Relaxed point defects in Hf6Al2N (Fm-3m)

Each is one defect in a periodic cell, named by the atoms that it adds and removes. Nearby atoms may have rearranged, and its site needn't be the most stable one. Unless it was free, the lattice is the bulk crystal's, which may come from another functional.

Mn in place of one Hf atom (Al12Hf35MnN6), relaxed in r2SCAN:
54
Lattice="8.7396 4.3698 -4.3698 4.3698 -8.7396 -4.3698 -8.7396 4.3698 -4.3698" pbc="T T T"
Hf 4.423 0.005 -10.9
Al 2.208 2.171 -10.937
Hf 2.244 -0.008 -8.753
Hf -0.098 -2.258 -8.742
Hf 8.733 -2.232 -8.748
Hf 4.378 -2.138 -8.742
N 0.013 -0.041 -8.746
Hf 6.516 0.002 -8.682
Hf -2.232 0.064 -8.732
Hf 4.381 2.149 -8.735
Hf -0.004 2.212 -8.745
Hf 2.146 4.312 -8.742
Hf 0.054 6.53 -8.744
Hf -0.098 -4.373 -6.627
Hf 8.732 -4.379 -6.603
Al 2.167 -2.204 -6.576
Al 6.554 -2.18 -6.551
Hf -4.39 0.007 -6.595
Hf 4.366 0.006 -6.582
Al 2.185 2.181 -6.559
Hf 0.008 4.372 -6.601
Hf 4.387 -4.373 -6.513
Al -2.199 -2.152 -6.521
Hf -0.037 -0.007 -6.524
Hf 8.751 -0.004 -6.519
Al -2.203 2.206 -6.536
Al 6.578 2.198 -6.541
Hf -4.467 4.372 -6.482
Hf 4.363 4.379 -6.508
Al -2.177 6.549 -6.549
Al 2.169 6.533 -6.533
Hf 4.435 -6.535 -4.367
N 0.016 -4.37 -4.405
Hf 2.24 -4.41 -4.405
Hf 4.333 -2.216 -4.363
Hf -0.02 -2.145 -4.376
N -4.353 0.035 -4.37
Hf 2.138 -0.007 -4.434
Hf 6.614 0.013 -4.362
Hf 0.018 2.143 -4.367
Hf 4.363 2.234 -4.361
Hf -4.468 2.257 -4.367
N -8.601 4.368 -4.368
Mn -6.504 4.361 -4.361
Hf -2.24 4.366 -4.366
N -0.011 4.371 -4.371
Hf 2.224 4.374 -4.374
Hf 6.537 4.372 -4.372
Hf -2.13 0.035 -4.329
N 4.383 0.006 -4.328
Al 2.171 -2.218 -2.218
Hf 0.065 -0.003 -2.204
Al -2.174 2.19 -2.19
Al 2.173 2.209 -2.209

Mn in place of one Al atom (Al11Hf36MnN6, net moment 0.3 μB), relaxed in r2SCAN:
54
Lattice="8.7396 4.3698 -4.3698 4.3698 -8.7396 -4.3698 -8.7396 4.3698 -4.3698" pbc="T T T"
Al 6.559 -2.184 -10.923
Hf 4.373 0 -10.885
Al 2.187 2.186 -10.922
N -4.36 -4.363 -8.73
Hf 2.148 -4.369 -8.735
Hf 6.605 -4.361 -8.729
Hf 10.884 -4.361 -8.736
Hf 0.011 -2.221 -8.742
Hf 8.741 -2.227 -8.745
Hf 4.371 -2.142 -8.74
Hf -2.219 0.008 -8.743
N -0.004 -0.002 -8.733
Hf 2.231 -0.003 -8.733
Hf 6.521 -0.004 -8.732
Hf 0.003 2.232 -8.727
Hf 4.374 2.15 -8.736
Hf 2.145 4.37 -8.744
Hf 0.007 6.513 -8.732
Al 2.187 -6.554 -6.553
Al 6.56 -6.552 -6.553
Hf 0.008 -4.366 -6.591
Hf 8.743 -4.378 -6.598
Mn -2.179 -2.181 -6.553
Al 2.19 -2.181 -6.555
Al 6.564 -2.184 -6.552
Hf -4.368 0.006 -6.59
Hf 4.371 0.003 -6.594
Al -2.18 2.188 -6.554
Al 2.189 2.191 -6.553
Al 6.559 2.188 -6.551
Hf -0.001 4.374 -6.598
Al -2.182 6.557 -6.557
Hf 4.371 -4.368 -6.512
Hf 0.01 0.006 -6.515
Hf 8.742 0.01 -6.508
Hf -4.365 4.37 -6.512
Hf 4.378 4.367 -6.508
Hf 4.372 -6.514 -4.371
N -0.004 -4.363 -4.372
Hf 2.23 -4.362 -4.374
Hf 4.371 -2.224 -4.368
Hf 0.008 -2.145 -4.369
N -4.361 -0.005 -4.372
Hf -2.142 0.007 -4.367
Hf 2.148 0 -4.367
N 4.378 0.007 -4.368
Hf 6.605 -0.006 -4.374
Hf 0.005 2.146 -4.367
Hf -4.358 2.229 -4.374
Hf 4.37 2.233 -4.37
Hf -6.511 4.372 -4.372
N 0.009 4.372 -4.373
Al 2.187 -2.183 -2.181
Hf 0.012 0.008 -2.224

Mn in place of one N atom (Al12Hf36MnN5), relaxed in r2SCAN:
54
Lattice="8.7396 4.3698 -4.3698 4.3698 -8.7396 -4.3698 -8.7396 4.3698 -4.3698" pbc="T T T"
Al 2.163 2.203 -10.902
Hf 4.365 -0.003 -10.78
Hf 0.028 -2.219 -8.737
Hf 8.713 -2.221 -8.74
Hf 4.366 -2.149 -8.711
Hf -2.22 0.036 -8.737
N 0 0 -8.739
Hf 2.22 0.003 -8.704
Hf 6.518 -0.001 -8.712
Hf 4.37 2.148 -8.711
Hf 0.002 2.226 -8.734
Hf 2.149 4.343 -8.739
Hf -0.005 6.41 -8.736
Hf 0.027 -4.371 -6.591
Hf 8.711 -4.368 -6.589
Al 2.186 -2.184 -6.556
Al 6.554 -2.186 -6.554
Hf -4.37 0.029 -6.591
Hf 4.372 -0.005 -6.596
Al -2.184 2.186 -6.556
Al 2.184 2.184 -6.553
Al 6.533 2.162 -6.573
Hf -0.004 4.342 -6.591
Hf 4.373 -4.342 -6.519
Al -2.163 -2.162 -6.536
Hf -0.002 0.005 -6.514
Hf 8.74 -0.029 -6.518
Hf -4.342 4.368 -6.52
Hf 4.343 4.371 -6.519
Al -2.206 6.532 -6.532
Al 2.202 6.532 -6.532
Hf 4.375 -6.41 -4.373
N 0 -4.37 -4.37
Hf 2.221 -4.343 -4.371
Hf 4.368 -2.226 -4.375
Hf 0 -2.148 -4.399
N -4.37 0 -4.37
Hf -2.149 0.001 -4.397
Hf 2.15 -0.003 -4.406
N 4.37 0 -4.37
Hf 6.589 -0.036 -4.373
Hf 0.004 2.149 -4.398
Hf -4.343 2.221 -4.369
Hf 4.342 2.219 -4.372
Hf -6.412 4.37 -4.37
Hf -2.223 4.37 -4.37
N 0 4.37 -4.37
Hf 2.223 4.37 -4.37
Hf 6.412 4.37 -4.37
Hf 0.005 0.003 -2.33
Al 2.206 -2.203 -2.208
Al -2.202 2.207 -2.207
Al 2.206 2.208 -2.208
Mn 0 0 0
